Relaxed structures: TiVInC

In TiVInC, every Ti atom was replaced by Zr, Nb or Hf. Each began in the structure of TiVInC, and the atoms and the lattice relaxed within its symmetry.

ZrVInC (P-3m1), relaxed in PBEsol:
{"group": "P-3m1", "cell": {"a": 3.193, "c": 14.049}, "sites": [["C", "1a", 0, 0, 0], ["C", "1b", 0, 0, 0.5], ["In", "2d", "1/3", "2/3", 0.7282], ["V", "2d", "1/3", "2/3", 0.4341], ["Zr", "2d", "1/3", "2/3", 0.0909]]}

ZrVInC (P-3m1), relaxed in r2SCAN+D3(BJ):
{"group": "P-3m1", "cell": {"a": 3.214, "c": 14.021}, "sites": [["C", "1a", 0, 0, 0], ["C", "1b", 0, 0, 0.5], ["In", "2d", "1/3", "2/3", 0.728], ["V", "2d", "1/3", "2/3", 0.4345], ["Zr", "2d", "1/3", "2/3", 0.0911]]}

NbVInC (P-3m1), relaxed in r2SCAN+D3(BJ):
{"group": "P-3m1", "cell": {"a": 3.104, "c": 13.811}, "sites": [["C", "1a", 0, 0, 0], ["C", "1b", 0, 0, 0.5], ["In", "2d", "1/3", "2/3", 0.7356], ["Nb", "2d", "1/3", "2/3", 0.0887], ["V", "2d", "1/3", "2/3", 0.4297]]}

HfVInC (P-3m1), relaxed in PBEsol:
{"group": "P-3m1", "cell": {"a": 3.177, "c": 13.9}, "sites": [["C", "1a", 0, 0, 0], ["C", "1b", 0, 0, 0.5], ["Hf", "2d", "1/3", "2/3", 0.0898], ["In", "2d", "1/3", "2/3", 0.7303], ["V", "2d", "1/3", "2/3", 0.4328]]}

HfVInC (P-3m1), relaxed in r2SCAN+D3(BJ):
{"group": "P-3m1", "cell": {"a": 3.19, "c": 13.905}, "sites": [["C", "1a", 0, 0, 0], ["C", "1b", 0, 0, 0.5], ["Hf", "2d", "1/3", "2/3", 0.09], ["In", "2d", "1/3", "2/3", 0.7303], ["V", "2d", "1/3", "2/3", 0.4331]]}

HfVInC (P-3m1), held on the lattice of TiVInC, relaxed in r2SCAN:
{"group": "P-3m1", "cell": {"a": 3.079, "c": 13.77}, "sites": [["C", "1a", 0, 0, 0], ["C", "1b", 0, 0, 0.5], ["Hf", "2d", "1/3", "2/3", 0.0922], ["In", "2d", "1/3", "2/3", 0.7305], ["V", "2d", "1/3", "2/3", 0.4295]]}

HfVInC (P-3m1), held on the lattice of TiVInC, relaxed in PBEsol:
{"group": "P-3m1", "cell": {"a": 3.049, "c": 13.711}, "sites": [["C", "1a", 0, 0, 0], ["C", "1b", 0, 0, 0.5], ["Hf", "2d", "1/3", "2/3", 0.0929], ["In", "2d", "1/3", "2/3", 0.7304], ["V", "2d", "1/3", "2/3", 0.4287]]}

HfVInC (P-3m1), held on the lattice of TiVInC, relaxed in r2SCAN+D3(BJ):
{"group": "P-3m1", "cell": {"a": 3.056, "c": 13.722}, "sites": [["C", "1a", 0, 0, 0], ["C", "1b", 0, 0, 0.5], ["Hf", "2d", "1/3", "2/3", 0.0929], ["In", "2d", "1/3", "2/3", 0.7304], ["V", "2d", "1/3", "2/3", 0.4288]]}
